Relaxed crystal structures

RaAl(BO3)F2 (P-62c), relaxed in r2SCAN:
{"group": "P-62c", "cell": {"a": 4.945, "c": 9.661}, "sites": [["Ra", "2a", 0, 0, 0], ["Al", "2c", "1/3", "2/3", 0.25], ["B", "2d", "2/3", "1/3", 0.25], ["O", "6h", 0.3908, 0.054, 0.25], ["F", "4f", "1/3", "2/3", 0.059]]}

SrGa(BO3)F2 (P-62c), relaxed in r2SCAN:
{"group": "P-62c", "cell": {"a": 4.804, "c": 9.056}, "sites": [["Sr", "2a", 0, 0, 0], ["Ga", "2c", "1/3", "2/3", 0.25], ["B", "2d", "2/3", "1/3", 0.25], ["O", "6h", 0.3644, 0.0676, 0.25], ["F", "4f", "1/3", "2/3", 0.036]]}

BaGa(BO3)F2 (P-62c), relaxed in r2SCAN:
{"group": "P-62c", "cell": {"a": 4.894, "c": 9.575}, "sites": [["Ba", "2a", 0, 0, 0], ["Ga", "2c", "1/3", "2/3", 0.25], ["B", "2d", "2/3", "1/3", 0.25], ["O", "6h", 0.3753, 0.0651, 0.25], ["F", "4f", "1/3", "2/3", 0.0457]]}

SrAl(BO3)F2 (P-62c), relaxed in r2SCAN:
{"group": "P-62c", "cell": {"a": 4.785, "c": 8.866}, "sites": [["Sr", "2a", 0, 0, 0], ["Al", "2c", "1/3", "2/3", 0.25], ["B", "2d", "2/3", "1/3", 0.25], ["O", "6h", 0.3694, 0.0583, 0.25], ["F", "4f", "1/3", "2/3", 0.0445]]}

RaSc(BO3)F2 (P-62c), relaxed in r2SCAN:
{"group": "P-62c", "cell": {"a": 5.046, "c": 9.943}, "sites": [["Ra", "2a", 0, 0, 0], ["Sc", "2c", "1/3", "2/3", 0.25], ["B", "2d", "2/3", "1/3", 0.25], ["O", "6h", 0.3732, 0.0879, 0.25], ["F", "4f", "1/3", "2/3", 0.0463]]}
